Relaxed structures: Imm2 Cu2GeTe3(010) on F-43m AlSb(100)

6 cells of Cu2GeTe3(010) on 8 of AlSb(100), with [100] along [01-1]; the film is strained by +1.9% and −1.2% in the plane and +0.1% along its normal. The learned potential PET-MAD placed the film on the substrate, for up to three pairs of terminations. DFT then relaxed up to 6 Å on each side of the interface, with the rest of the substrate held and the rest of the film rigid, and the same atoms of each slab alone.

The interface (64 Al, 24 Cu, 12 Ge, 64 Sb and 36 Te atoms), relaxed in r2SCAN+rVV10:
200
Lattice="0 8.7189 0 -17.4378 0 0 0 0 48" pbc="T T F"
Sb -14.977 0.012 6.516
Sb -11.163 0.012 6.51
Sb -6.259 0.012 6.516
Sb -2.444 0.012 6.51
Sb -15.523 4.372 6.51
Sb -10.618 4.371 6.516
Sb -6.804 4.372 6.51
Sb -1.899 4.371 6.516
Al -17.431 0.039 7.249
Al -8.712 0.039 7.249
Al -13.071 4.399 7.249
Al -4.352 4.399 7.249
Al -15.242 2.194 8.096
Al -10.895 2.189 8.097
Al -6.523 2.194 8.096
Al -2.176 2.189 8.097
Al -15.254 6.549 8.097
Al -6.535 6.549 8.097
Al -10.882 6.553 8.096
Al -2.163 6.553 8.096
Sb -17.428 2.143 9.688
Sb -8.709 2.143 9.688
Sb -13.069 2.217 9.694
Sb -4.35 2.217 9.694
Sb -13.068 6.503 9.688
Sb -4.349 6.503 9.688
Sb -17.428 6.577 9.694
Sb -8.709 6.577 9.694
Al -13.078 0 11.226
Al -8.719 0 11.226
Al -4.359 0 11.226
Al 0 0 11.226
Al -13.078 4.359 11.226
Al -8.719 4.359 11.226
Al -4.359 4.359 11.226
Al 0 4.359 11.226
Sb -15.258 0 12.768
Sb -10.899 0 12.768
Sb -6.539 0 12.768
Sb -2.18 0 12.768
Sb -15.258 4.359 12.768
Sb -10.899 4.359 12.768
Sb -6.539 4.359 12.768
Sb -2.18 4.359 12.768
Al -15.258 2.18 14.309
Al -10.899 2.18 14.309
Al -6.539 2.18 14.309
Al -2.18 2.18 14.309
Al -15.258 6.539 14.309
Al -10.899 6.539 14.309
Al -6.539 6.539 14.309
Al -2.18 6.539 14.309
Sb -13.078 2.18 15.85
Sb -8.719 2.18 15.85
Sb -4.359 2.18 15.85
Sb 0 2.18 15.85
Sb -13.078 6.539 15.85
Sb -8.719 6.539 15.85
Sb -4.359 6.539 15.85
Sb 0 6.539 15.85
Al -13.078 0 17.392
Al -8.719 0 17.392
Al -4.359 0 17.392
Al 0 0 17.392
Al -13.078 4.359 17.392
Al -8.719 4.359 17.392
Al -4.359 4.359 17.392
Al 0 4.359 17.392
Sb -15.258 0 18.933
Sb -10.899 0 18.933
Sb -6.539 0 18.933
Sb -2.18 0 18.933
Sb -15.258 4.359 18.933
Sb -10.899 4.359 18.933
Sb -6.539 4.359 18.933
Sb -2.18 4.359 18.933
Al -15.258 2.18 20.474
Al -10.899 2.18 20.474
Al -6.539 2.18 20.474
Al -2.18 2.18 20.474
Al -15.258 6.539 20.474
Al -10.899 6.539 20.474
Al -6.539 6.539 20.474
Al -2.18 6.539 20.474
Sb -13.078 2.18 22.015
Sb -8.719 2.18 22.015
Sb -4.359 2.18 22.015
Sb 0 2.18 22.015
Sb -13.078 6.539 22.015
Sb -8.719 6.539 22.015
Sb -4.359 6.539 22.015
Sb 0 6.539 22.015
Al -13.078 0 23.557
Al -8.719 0 23.557
Al -4.359 0 23.557
Al 0 0 23.557
Al -13.078 4.359 23.557
Al -8.719 4.359 23.557
Al -4.359 4.359 23.557
Al 0 4.359 23.557
Sb -2.156 4.314 25.009
Sb -2.186 8.693 25.013
Sb -15.255 0.003 25.082
Sb -6.517 0.004 25.135
Sb -6.538 4.346 25.113
Sb -15.275 4.367 25.106
Sb -10.882 4.383 25.132
Sb -10.897 0.028 25.18
Al -2.006 2.137 26.514
Al -2.001 6.502 26.482
Al -15.285 2.166 26.666
Al -6.428 2.19 26.719
Al -6.453 6.513 26.692
Al -15.303 6.565 26.674
Al -10.805 2.248 26.768
Al -10.807 6.534 26.758
Sb -4.123 5.876 28.015
Sb -4.114 2.236 28.141
Sb -0.028 1.835 28.245
Sb -13.105 2.451 28.206
Sb -13.103 6.313 28.203
Sb -0.071 6.883 28.237
Sb -8.578 2.024 28.318
Sb -8.582 6.881 28.294
Al -4.332 8.378 28.506
Al -17.196 4.362 28.728
Al -13.14 0.023 29.331
Al -8.153 4.458 29.389
Cu -14.23 2.236 30.519
Cu -14.248 6.56 30.505
Cu -4.126 6.781 30.56
Te -15.55 0.046 30.702
Cu -4.071 2.573 30.74
Cu -9.411 6.478 30.721
Cu -9.388 2.309 30.753
Te -10.899 4.388 30.788
Te -5.639 4.622 30.778
Te -10.776 0.04 30.861
Te -5.345 0.337 30.931
Te -15.668 4.398 30.881
Ge -0.591 0.15 32.504
Te -2.4 6.622 32.609
Te -2.378 2.444 32.678
Ge -0.577 4.518 32.706
Te -13.687 2.236 33.025
Te -8.146 2.184 32.984
Te -13.704 6.621 33.015
Te -8.208 6.572 32.989
Ge -12.114 0.061 33.1
Ge -12.085 4.426 33.118
Ge -6.602 4.399 33.149
Ge -6.545 8.696 33.185
Te -16.755 0.09 34.94
Cu -3.568 6.627 34.924
Cu -15.339 2.242 35.046
Cu -3.592 2.308 34.964
Te -16.667 4.455 35.026
Cu -15.335 6.655 35.048
Cu -9.466 2.232 35.113
Te -4.955 4.471 35.137
Cu -9.489 6.609 35.137
Te -4.893 0.097 35.168
Te -10.725 0.067 35.252
Te -10.693 4.414 35.269
Cu -12.36 0.081 37.124
Cu -6.548 0.081 37.124
Cu -0.735 0.081 37.124
Te -13.682 2.261 37.053
Te -7.869 2.261 37.053
Te -2.057 2.261 37.053
Cu -12.36 4.44 37.124
Cu -6.548 4.44 37.124
Cu -0.735 4.44 37.124
Te -13.682 6.621 37.053
Te -7.869 6.621 37.053
Te -2.057 6.621 37.053
Te -16.694 0.082 39.208
Te -10.881 0.082 39.208
Te -5.069 0.082 39.208
Ge -15.095 2.262 39.249
Ge -9.282 2.262 39.249
Ge -3.47 2.262 39.249
Te -16.694 4.441 39.208
Te -10.881 4.441 39.208
Te -5.069 4.441 39.208
Ge -15.095 6.621 39.249
Ge -9.282 6.621 39.249
Ge -3.47 6.621 39.249
Cu -12.788 0.078 40.827
Cu -6.976 0.078 40.827
Cu -1.163 0.078 40.827
Cu -12.788 4.437 40.827
Cu -6.976 4.437 40.827
Cu -1.163 4.437 40.827
Te -13.853 2.26 41.498
Te -8.04 2.26 41.498
Te -2.228 2.26 41.498
Te -13.853 6.619 41.498
Te -8.04 6.619 41.498
Te -2.228 6.619 41.498

The strained slab of Imm2 Cu2GeTe3(010) alone (24 Cu, 12 Ge and 36 Te atoms), relaxed in r2SCAN+rVV10:
72
Lattice="0 8.7189 0 -17.4378 0 0 0 0 24" pbc="T T F"
Te -13.251 4.245 6.592
Te -7.438 4.245 6.592
Te -1.626 4.245 6.592
Te -13.251 8.604 6.592
Te -7.438 8.604 6.592
Te -1.626 8.604 6.592
Cu -12.187 2.065 7.23
Cu -6.374 2.065 7.23
Cu -0.561 2.065 7.229
Cu -12.187 6.425 7.23
Cu -6.373 6.425 7.23
Cu -0.561 6.425 7.23
Ge -14.503 4.245 8.84
Ge -8.69 4.245 8.839
Ge -2.878 4.245 8.84
Ge -14.503 8.604 8.84
Ge -8.69 8.604 8.839
Ge -2.878 8.604 8.84
Te -16.14 2.065 8.88
Te -10.327 2.065 8.88
Te -4.515 2.065 8.881
Te -16.14 6.425 8.88
Te -10.327 6.425 8.88
Te -4.515 6.425 8.88
Cu -11.775 2.065 10.98
Cu -5.962 2.065 10.98
Cu -0.15 2.065 10.98
Te -13.088 4.245 11.042
Te -7.276 4.245 11.042
Te -1.463 4.245 11.042
Cu -11.775 6.425 10.98
Cu -5.962 6.425 10.98
Cu -0.15 6.425 10.98
Te -13.088 8.604 11.042
Te -7.276 8.604 11.042
Te -1.463 8.604 11.042
Te -15.996 2.065 12.979
Te -10.184 2.065 12.979
Te -4.371 2.065 12.979
Cu -14.675 4.244 13.049
Cu -8.862 4.244 13.049
Cu -3.05 4.244 13.049
Te -15.996 6.424 12.979
Te -10.184 6.424 12.979
Te -4.371 6.424 12.979
Cu -14.675 8.603 13.049
Cu -8.862 8.603 13.049
Cu -3.05 8.603 13.049
Te -13.196 4.245 15.133
Te -7.383 4.245 15.133
Te -1.571 4.245 15.133
Te -13.196 8.604 15.133
Te -7.383 8.604 15.133
Te -1.571 8.604 15.133
Ge -17.41 2.065 15.174
Ge -11.597 2.065 15.174
Ge -5.784 2.065 15.174
Ge -17.41 6.425 15.174
Ge -11.597 6.425 15.174
Ge -5.784 6.425 15.174
Cu -15.103 4.24 16.752
Cu -9.29 4.24 16.752
Cu -3.478 4.24 16.752
Cu -15.103 8.6 16.752
Cu -9.29 8.6 16.752
Cu -3.478 8.6 16.752
Te -16.168 2.063 17.423
Te -10.355 2.063 17.423
Te -4.542 2.063 17.423
Te -16.168 6.422 17.423
Te -10.355 6.422 17.423
Te -4.542 6.422 17.423

The interface (64 Al, 24 Cu, 12 Ge, 64 Sb and 36 Te atoms), relaxed in r2SCAN+rVV10:
200
Lattice="0 8.7189 0 -17.4378 0 0 0 0 50.4" pbc="T T F"
Sb -10.994 0.003 6.685
Sb -2.275 0.003 6.685
Sb -15.353 4.363 6.685
Sb -6.635 4.363 6.685
Al -10.882 1.557 8.693
Al -2.163 1.557 8.693
Al -15.245 2.814 8.699
Al -6.527 2.814 8.699
Al -15.241 5.917 8.693
Al -6.522 5.917 8.693
Al -10.886 7.173 8.699
Al -2.167 7.173 8.699
Sb -17.425 2.181 10.095
Sb -13.061 2.196 10.088
Sb -8.706 2.181 10.095
Sb -4.342 2.196 10.088
Sb -13.065 6.54 10.095
Sb -4.346 6.54 10.095
Sb -17.421 6.556 10.088
Sb -8.702 6.556 10.088
Al -13.1 0.01 11.639
Al -4.381 0.01 11.639
Al -8.74 4.369 11.639
Al -0.022 4.369 11.639
Al -17.418 0.006 11.651
Al -8.699 0.006 11.651
Al -13.058 4.366 11.651
Al -4.339 4.366 11.651
Sb -15.258 0 13.179
Sb -10.899 0 13.179
Sb -6.539 0 13.179
Sb -2.18 0 13.179
Sb -15.258 4.359 13.179
Sb -10.899 4.359 13.179
Sb -6.539 4.359 13.179
Sb -2.18 4.359 13.179
Al -15.258 2.18 14.721
Al -10.899 2.18 14.721
Al -6.539 2.18 14.721
Al -2.18 2.18 14.721
Al -15.258 6.539 14.721
Al -10.899 6.539 14.721
Al -6.539 6.539 14.721
Al -2.18 6.539 14.721
Sb -13.078 2.18 16.262
Sb -8.719 2.18 16.262
Sb -4.359 2.18 16.262
Sb 0 2.18 16.262
Sb -13.078 6.539 16.262
Sb -8.719 6.539 16.262
Sb -4.359 6.539 16.262
Sb 0 6.539 16.262
Al -13.078 0 17.803
Al -8.719 0 17.803
Al -4.359 0 17.803
Al 0 0 17.803
Al -13.078 4.359 17.803
Al -8.719 4.359 17.803
Al -4.359 4.359 17.803
Al 0 4.359 17.803
Sb -15.258 0 19.345
Sb -10.899 0 19.345
Sb -6.539 0 19.345
Sb -2.18 0 19.345
Sb -15.258 4.359 19.345
Sb -10.899 4.359 19.345
Sb -6.539 4.359 19.345
Sb -2.18 4.359 19.345
Al -15.258 2.18 20.886
Al -10.899 2.18 20.886
Al -6.539 2.18 20.886
Al -2.18 2.18 20.886
Al -15.258 6.539 20.886
Al -10.899 6.539 20.886
Al -6.539 6.539 20.886
Al -2.18 6.539 20.886
Sb -13.078 2.18 22.427
Sb -8.719 2.18 22.427
Sb -4.359 2.18 22.427
Sb 0 2.18 22.427
Sb -13.078 6.539 22.427
Sb -8.719 6.539 22.427
Sb -4.359 6.539 22.427
Sb 0 6.539 22.427
Al -13.078 0 23.968
Al -8.719 0 23.968
Al -4.359 0 23.968
Al 0 0 23.968
Al -13.078 4.359 23.968
Al -8.719 4.359 23.968
Al -4.359 4.359 23.968
Al 0 4.359 23.968
Sb -15.258 0 25.51
Sb -10.899 0 25.51
Sb -6.539 0 25.51
Sb -2.18 0 25.51
Sb -15.258 4.359 25.51
Sb -10.899 4.359 25.51
Sb -6.539 4.359 25.51
Sb -2.18 4.359 25.51
Al -15.114 2.195 26.979
Al -6.604 2.156 27.038
Al -2.12 2.168 27.017
Al -2.136 6.553 27.009
Al -10.879 2.171 27.121
Al -15.257 6.508 27.065
Al -10.905 6.551 27.105
Al -6.564 6.574 27.075
Sb -17.306 2.06 28.362
Sb -4.379 2.305 28.492
Sb -0.03 6.492 28.556
Sb -4.321 6.618 28.559
Sb -13.08 2.13 28.677
Sb -8.675 2.131 28.723
Sb -13.109 6.48 28.653
Sb -8.695 6.731 28.684
Al -0.358 4.173 29.793
Al -8.443 4.465 29.998
Al -0.018 8.717 30.027
Al -12.583 4.309 30.143
Al -4.29 4.465 30.134
Al -13.355 8.646 30.198
Sb -4.737 0.139 30.316
Al -9.004 0.061 30.497
Al -2.207 0.758 31.077
Sb -2.296 3.465 31.583
Sb -10.417 4.216 31.633
Te -6.395 4.58 31.725
Sb -15.481 8.562 31.75
Te -11.308 8.63 31.855
Te -16.885 4.18 32.233
Te -7.378 0.216 32.739
Cu -11.392 6.217 32.902
Cu -16.735 6.65 32.93
Cu -16.747 1.687 33.011
Cu -11.414 2.296 32.964
Te -13.292 4.29 32.965
Cu -6.095 6.754 33.067
Te -1.304 8.496 33.33
Cu -6.625 2.645 33.455
Ge -2.757 4.341 34.801
Ge -8.339 3.861 34.942
Ge -14.17 8.59 34.973
Te -4.671 2.266 35.135
Te -10.189 6.215 35.147
Te -4.665 6.465 35.134
Ge -8.823 8.552 35.1
Ge -3.112 8.696 35.211
Te -10.405 2.027 35.282
Ge -14.662 4.241 35.276
Te -16.045 1.947 35.444
Te -16.062 6.533 35.406
Cu -11.696 6.387 37.235
Cu -5.989 2.073 37.334
Te -1.616 4.282 37.269
Cu -6.017 6.422 37.327
Te -7.331 8.614 37.296
Cu -11.841 2.013 37.386
Cu -0.272 2.12 37.391
Te -13.069 4.234 37.352
Te -7.34 4.232 37.367
Cu -0.259 6.437 37.376
Te -13.078 8.523 37.398
Te -1.574 8.64 37.355
Te -16.009 2.057 39.311
Te -10.196 2.057 39.311
Te -4.383 2.057 39.311
Te -16.009 6.416 39.311
Te -10.196 6.416 39.311
Te -4.383 6.416 39.311
Cu -14.687 4.235 39.382
Cu -8.874 4.235 39.382
Cu -3.062 4.235 39.382
Cu -14.687 8.595 39.382
Cu -8.874 8.595 39.382
Cu -3.062 8.595 39.382
Ge -17.422 2.057 41.507
Ge -11.609 2.057 41.507
Ge -5.796 2.057 41.507
Te -13.208 4.236 41.466
Te -7.395 4.236 41.466
Te -1.583 4.236 41.466
Ge -17.422 6.416 41.507
Ge -11.609 6.416 41.507
Ge -5.796 6.416 41.507
Te -13.208 8.596 41.466
Te -7.395 8.596 41.466
Te -1.583 8.596 41.466
Cu -15.115 4.232 43.085
Cu -9.302 4.232 43.085
Cu -3.49 4.232 43.085
Cu -15.115 8.591 43.085
Cu -9.302 8.591 43.085
Cu -3.49 8.591 43.085
Te -16.18 2.055 43.756
Te -10.367 2.055 43.756
Te -4.554 2.055 43.756
Te -16.18 6.414 43.756
Te -10.367 6.414 43.756
Te -4.554 6.414 43.756
